Relaxed structures from a DFT study of the reaction SiCl2(g) + H* → SiHCl2* (insertion in a surface bond) at a surface Si atom on H-covered Si(001)-2×1, strained by −3.0% in its plane

They can include metastable forms and reference structures, such as a clean host or a free molecule. Learned potentials proposed many of the starting structures, and made any amorphous part.

A slab (Cl2H48Si113), relaxed in r2SCAN+rVV10 with the first 64 atoms held:
163
Lattice="14.9135 0 0 0 14.9135 0 0 0 25" pbc="T T F"
H 1.864 0.753 6
H 5.593 0.753 6
H 9.321 0.753 6
H 13.049 0.753 6
H 1.864 2.975 6
H 5.593 2.975 6
H 9.321 2.975 6
H 13.049 2.975 6
H 1.864 4.482 6
H 5.593 4.482 6
H 9.321 4.482 6
H 13.049 4.482 6
H 1.864 6.704 6
H 5.593 6.704 6
H 9.321 6.704 6
H 13.049 6.704 6
H 1.864 8.21 6
H 5.593 8.21 6
H 9.321 8.21 6
H 13.049 8.21 6
H 1.864 10.432 6
H 5.593 10.432 6
H 9.321 10.432 6
H 13.049 10.432 6
H 1.864 11.938 6
H 5.593 11.938 6
H 9.321 11.938 6
H 13.049 11.938 6
H 1.864 14.16 6
H 5.593 14.16 6
H 9.321 14.16 6
H 13.049 14.16 6
Si 1.864 1.864 6.993
Si 5.593 1.864 6.993
Si 9.321 1.864 6.993
Si 13.049 1.864 6.993
Si 1.864 5.593 6.993
Si 5.593 5.593 6.993
Si 9.321 5.593 6.993
Si 13.049 5.593 6.993
Si 1.864 9.321 6.993
Si 5.593 9.321 6.993
Si 9.321 9.321 6.993
Si 13.049 9.321 6.993
Si 1.864 13.049 6.993
Si 5.593 13.049 6.993
Si 9.321 13.049 6.993
Si 13.049 13.049 6.993
Si 0 1.864 8.38
Si 3.728 1.864 8.38
Si 7.457 1.864 8.38
Si 11.185 1.864 8.38
Si 0 5.593 8.38
Si 3.728 5.593 8.38
Si 7.457 5.593 8.38
Si 11.185 5.593 8.38
Si 0 9.321 8.38
Si 3.728 9.321 8.38
Si 7.457 9.321 8.38
Si 11.185 9.321 8.38
Si 0 13.049 8.38
Si 3.728 13.049 8.38
Si 7.457 13.049 8.38
Si 11.185 13.049 8.38
Si 3.762 0 9.768
Si 7.423 0 9.768
Si 11.216 0 9.765
Si 14.883 0 9.765
Si 3.763 3.73 9.77
Si 7.422 3.73 9.77
Si 11.212 3.727 9.764
Si 14.886 3.728 9.763
Si 3.762 7.457 9.772
Si 7.423 7.457 9.772
Si 11.213 7.457 9.767
Si 14.887 7.457 9.767
Si 3.763 11.184 9.77
Si 7.423 11.184 9.77
Si 11.213 11.186 9.763
Si 14.886 11.187 9.763
Si 1.864 0 11.079
Si 9.321 0 11.079
Si 1.866 3.729 11.082
Si 9.319 3.729 11.083
Si 1.867 7.457 11.089
Si 9.318 7.457 11.088
Si 1.865 11.185 11.082
Si 9.32 11.185 11.082
Si 5.593 0 11.234
Si 13.05 0 11.221
Si 5.593 3.735 11.24
Si 13.049 3.718 11.213
Si 5.593 7.457 11.243
Si 13.05 7.457 11.22
Si 5.593 11.179 11.24
Si 13.05 11.196 11.212
Si 1.863 1.863 12.432
Si 9.321 1.863 12.433
Si 1.863 5.59 12.441
Si 9.321 5.59 12.441
Si 1.863 9.324 12.441
Si 9.321 9.324 12.441
Si 1.864 13.051 12.433
Si 9.322 13.051 12.433
Si 13.049 1.861 12.643
Si 13.049 5.58 12.625
Si 13.049 9.334 12.624
Si 13.049 13.052 12.643
Si 5.593 1.866 12.659
Si 5.593 5.598 12.677
Si 5.593 9.315 12.677
Si 5.593 13.047 12.659
Si 0.085 1.861 13.931
Si 3.634 1.865 13.94
Si 7.551 1.865 13.941
Si 11.1 1.861 13.932
Si 0.071 5.58 13.923
Si 11.114 5.58 13.923
Si 0.071 9.334 13.923
Si 11.113 9.333 13.922
Si 3.634 13.048 13.94
Si 7.552 13.049 13.941
Si 0.086 13.052 13.932
Si 11.1 13.052 13.932
Si 3.631 5.579 13.961
Si 7.554 5.58 13.962
Si 3.631 9.334 13.96
Si 7.554 9.333 13.961
Si 0.662 0 15.2
Si 3.057 0 15.203
Si 8.128 0 15.204
Si 10.524 0 15.201
Si 0.648 3.724 15.201
Si 3.041 3.715 15.22
Si 8.144 3.715 15.22
Si 10.537 3.724 15.2
Si 0.586 7.457 15.182
Si 2.989 7.457 15.171
Si 8.195 7.457 15.175
Si 10.599 7.457 15.182
Si 0.648 11.189 15.2
Si 3.041 11.198 15.219
Si 8.143 11.198 15.22
Si 10.537 11.188 15.2
Si 5.585 7.459 16.352
H 0.078 -0.001 16.573
H 3.635 0.001 16.579
H 7.55 -0.001 16.58
H 11.108 0.001 16.573
H 0.057 3.724 16.571
H 3.602 3.691 16.599
H 7.583 3.692 16.599
H 11.127 3.725 16.57
H 0.016 7.456 16.561
H 3.411 7.457 16.626
H 7.779 7.458 16.63
H 11.17 7.459 16.56
H 0.058 11.188 16.57
H 3.603 11.222 16.598
H 7.581 11.22 16.598
H 11.129 11.187 16.569
Cl 5.588 5.817 17.668
Cl 5.587 9.093 17.676

A slab (Cl2H48Si113), relaxed in r2SCAN+rVV10 with the first 64 atoms held:
163
Lattice="14.9135 0 0 0 14.9135 0 0 0 25" pbc="T T F"
H 1.864 0.753 6
H 5.593 0.753 6
H 9.321 0.753 6
H 13.049 0.753 6
H 1.864 2.975 6
H 5.593 2.975 6
H 9.321 2.975 6
H 13.049 2.975 6
H 1.864 4.482 6
H 5.593 4.482 6
H 9.321 4.482 6
H 13.049 4.482 6
H 1.864 6.704 6
H 5.593 6.704 6
H 9.321 6.704 6
H 13.049 6.704 6
H 1.864 8.21 6
H 5.593 8.21 6
H 9.321 8.21 6
H 13.049 8.21 6
H 1.864 10.432 6
H 5.593 10.432 6
H 9.321 10.432 6
H 13.049 10.432 6
H 1.864 11.938 6
H 5.593 11.938 6
H 9.321 11.938 6
H 13.049 11.938 6
H 1.864 14.16 6
H 5.593 14.16 6
H 9.321 14.16 6
H 13.049 14.16 6
Si 1.864 1.864 6.993
Si 5.593 1.864 6.993
Si 9.321 1.864 6.993
Si 13.049 1.864 6.993
Si 1.864 5.593 6.993
Si 5.593 5.593 6.993
Si 9.321 5.593 6.993
Si 13.049 5.593 6.993
Si 1.864 9.321 6.993
Si 5.593 9.321 6.993
Si 9.321 9.321 6.993
Si 13.049 9.321 6.993
Si 1.864 13.049 6.993
Si 5.593 13.049 6.993
Si 9.321 13.049 6.993
Si 13.049 13.049 6.993
Si 0 1.864 8.38
Si 3.728 1.864 8.38
Si 7.457 1.864 8.38
Si 11.185 1.864 8.38
Si 0 5.593 8.38
Si 3.728 5.593 8.38
Si 7.457 5.593 8.38
Si 11.185 5.593 8.38
Si 0 9.321 8.38
Si 3.728 9.321 8.38
Si 7.457 9.321 8.38
Si 11.185 9.321 8.38
Si 0 13.049 8.38
Si 3.728 13.049 8.38
Si 7.457 13.049 8.38
Si 11.185 13.049 8.38
Si 3.761 -0.001 9.767
Si 7.425 0 9.767
Si 14.884 0 9.767
Si 3.76 3.729 9.769
Si 7.424 3.73 9.771
Si 11.214 3.731 9.77
Si 14.884 3.729 9.768
Si 3.76 7.455 9.77
Si 7.424 7.455 9.77
Si 11.213 7.454 9.77
Si 14.883 7.456 9.768
Si 3.758 11.186 9.766
Si 7.423 11.186 9.766
Si 11.219 11.186 9.764
Si 14.883 11.186 9.765
Si 11.22 14.912 9.765
Si 1.865 0.001 11.082
Si 1.866 3.732 11.086
Si 9.318 3.734 11.089
Si 9.317 7.447 11.09
Si 1.865 7.454 11.086
Si 1.863 11.188 11.081
Si 9.322 11.191 11.074
Si 9.324 14.91 11.076
Si 5.592 0 11.229
Si 13.052 -0.001 11.226
Si 5.591 3.731 11.235
Si 13.05 3.727 11.227
Si 5.593 7.449 11.234
Si 13.049 7.455 11.228
Si 5.59 11.188 11.226
Si 13.051 11.19 11.223
Si 1.866 1.865 12.436
Si 9.33 1.859 12.425
Si 1.869 5.593 12.446
Si 1.862 9.323 12.432
Si 9.33 9.325 12.422
Si 9.322 13.049 12.435
Si 1.865 13.051 12.435
Si 9.312 5.591 12.464
Si 13.053 1.861 12.648
Si 5.579 9.322 12.644
Si 13.055 9.326 12.641
Si 5.591 1.864 12.652
Si 5.585 5.591 12.672
Si 13.049 5.589 12.651
Si 5.592 13.049 12.654
Si 13.051 13.05 12.651
Si 0.091 1.864 13.937
Si 3.639 1.867 13.942
Si 7.555 1.858 13.92
Si 11.101 1.862 13.933
Si 0.087 5.591 13.94
Si 0.087 9.325 13.935
Si 3.631 9.322 13.939
Si 7.542 9.346 13.911
Si 11.104 9.33 13.925
Si 7.547 13.049 13.94
Si 0.091 13.051 13.939
Si 3.638 13.051 13.941
Si 11.097 13.051 13.937
Si 3.635 5.596 13.967
Si 7.529 5.558 13.983
Si 11.103 5.582 13.951
Si 8.175 7.475 15.12
Si 0.667 0.002 15.204
Si 3.063 0.002 15.205
Si 8.125 0.002 15.199
Si 10.52 0.001 15.201
Si 0.66 3.727 15.206
Si 3.055 3.723 15.218
Si 8.139 3.686 15.23
Si 10.531 3.715 15.216
Si 0.652 7.461 15.2
Si 3.045 7.469 15.215
Si 10.561 7.466 15.2
Si 0.665 11.186 15.204
Si 3.061 11.187 15.205
Si 8.13 11.186 15.204
Si 10.524 11.185 15.201
H 0.086 0.001 16.579
H 3.642 0.001 16.58
H 7.542 0.012 16.572
H 11.1 0.002 16.576
H 7.563 3.596 16.593
H 0.075 3.724 16.578
H 3.619 3.7 16.597
H 11.125 3.7 16.584
H 0.068 7.465 16.573
H 3.597 7.505 16.596
H 11.105 7.495 16.586
H 7.599 7.628 16.567
H 0.084 11.184 16.578
H 3.641 11.183 16.579
H 7.544 11.166 16.576
H 11.104 11.178 16.576
Cl 5.754 5.667 17.628
Cl 8.952 5.746 18.305
Si 7.253 7.011 18.275

A slab (Cl2H48Si113), relaxed in r2SCAN+rVV10 with the first 64 atoms held:
163
Lattice="14.9135 0 0 0 14.9135 0 0 0 25" pbc="T T F"
H 1.864 0.753 6
H 5.593 0.753 6
H 9.321 0.753 6
H 13.049 0.753 6
H 1.864 2.975 6
H 5.593 2.975 6
H 9.321 2.975 6
H 13.049 2.975 6
H 1.864 4.482 6
H 5.593 4.482 6
H 9.321 4.482 6
H 13.049 4.482 6
H 1.864 6.704 6
H 5.593 6.704 6
H 9.321 6.704 6
H 13.049 6.704 6
H 1.864 8.21 6
H 5.593 8.21 6
H 9.321 8.21 6
H 13.049 8.21 6
H 1.864 10.432 6
H 5.593 10.432 6
H 9.321 10.432 6
H 13.049 10.432 6
H 1.864 11.938 6
H 5.593 11.938 6
H 9.321 11.938 6
H 13.049 11.938 6
H 1.864 14.16 6
H 5.593 14.16 6
H 9.321 14.16 6
H 13.049 14.16 6
Si 1.864 1.864 6.993
Si 5.593 1.864 6.993
Si 9.321 1.864 6.993
Si 13.049 1.864 6.993
Si 1.864 5.593 6.993
Si 5.593 5.593 6.993
Si 9.321 5.593 6.993
Si 13.049 5.593 6.993
Si 1.864 9.321 6.993
Si 5.593 9.321 6.993
Si 9.321 9.321 6.993
Si 13.049 9.321 6.993
Si 1.864 13.049 6.993
Si 5.593 13.049 6.993
Si 9.321 13.049 6.993
Si 13.049 13.049 6.993
Si 0 1.864 8.38
Si 3.728 1.864 8.38
Si 7.457 1.864 8.38
Si 11.185 1.864 8.38
Si 0 5.593 8.38
Si 3.728 5.593 8.38
Si 7.457 5.593 8.38
Si 11.185 5.593 8.38
Si 0 9.321 8.38
Si 3.728 9.321 8.38
Si 7.457 9.321 8.38
Si 11.185 9.321 8.38
Si 0 13.049 8.38
Si 3.728 13.049 8.38
Si 7.457 13.049 8.38
Si 11.185 13.049 8.38
Si 3.756 -0.001 9.765
Si 7.423 0 9.766
Si 11.221 -0.001 9.765
Si 14.883 0 9.767
Si 3.758 3.729 9.768
Si 7.425 3.729 9.769
Si 11.215 3.73 9.77
Si 14.88 3.729 9.769
Si 3.758 7.456 9.767
Si 7.425 7.456 9.769
Si 11.217 7.455 9.769
Si 14.882 7.456 9.769
Si 3.759 11.185 9.767
Si 7.425 11.186 9.767
Si 11.22 11.186 9.766
Si 14.883 11.185 9.769
Si 1.864 0 11.084
Si 1.863 3.729 11.085
Si 9.319 3.737 11.088
Si 1.864 7.456 11.085
Si 9.321 7.455 11.085
Si 1.865 11.184 11.084
Si 9.324 11.189 11.077
Si 9.323 14.907 11.073
Si 5.591 3.732 11.229
Si 13.047 3.731 11.233
Si 5.59 7.456 11.228
Si 13.048 7.456 11.232
Si 5.591 11.187 11.226
Si 13.05 11.184 11.232
Si 5.588 14.908 11.223
Si 13.051 14.911 11.229
Si 1.864 1.864 12.438
Si 9.333 1.859 12.422
Si 1.864 5.592 12.44
Si 1.866 9.32 12.438
Si 9.331 9.325 12.428
Si 1.864 13.048 12.437
Si 9.321 13.05 12.436
Si 9.316 5.598 12.455
Si 5.576 1.861 12.64
Si 5.589 9.323 12.647
Si 13.056 1.862 12.65
Si 5.584 5.594 12.658
Si 13.047 5.594 12.66
Si 13.05 9.32 12.657
Si 5.591 13.049 12.653
Si 13.05 13.049 12.656
Si 7.54 1.826 13.901
Si 0.092 1.864 13.943
Si 3.636 1.865 13.946
Si 11.101 1.854 13.934
Si 0.09 5.593 13.944
Si 3.635 5.593 13.95
Si 0.092 9.319 13.942
Si 3.64 9.319 13.942
Si 7.55 9.327 13.914
Si 11.096 9.318 13.944
Si 0.09 13.048 13.943
Si 3.639 13.049 13.942
Si 7.545 13.048 13.938
Si 11.094 13.048 13.941
Si 7.53 5.621 13.96
Si 11.094 5.602 13.956
Si 8.155 3.708 15.116
Si 0.667 -0.001 15.208
Si 3.063 -0.001 15.209
Si 0.667 3.727 15.208
Si 3.064 3.728 15.215
Si 10.54 3.719 15.204
Si 0.67 7.458 15.209
Si 3.065 7.459 15.214
Si 8.119 7.489 15.219
Si 10.512 7.465 15.226
Si 0.668 11.183 15.207
Si 3.064 11.184 15.207
Si 8.12 11.18 15.197
Si 10.514 11.185 15.205
Si 8.125 14.909 15.208
Si 10.518 14.911 15.209
H 7.523 3.596 16.501
H 0.088 0.001 16.583
H 3.642 0 16.584
H 7.532 0.016 16.575
H 11.096 0.003 16.583
H 0.083 3.726 16.581
H 3.645 3.724 16.588
H 11.069 3.701 16.597
H 0.089 7.459 16.583
H 3.645 7.46 16.587
H 11.092 7.47 16.599
H 7.503 7.574 16.571
H 0.089 11.181 16.582
H 3.645 11.184 16.581
H 7.535 11.171 16.569
H 11.088 11.189 16.582
Si 8.188 4.92 17.857
Cl 6.15 5.313 18.237
Cl 8.562 3.275 19.112
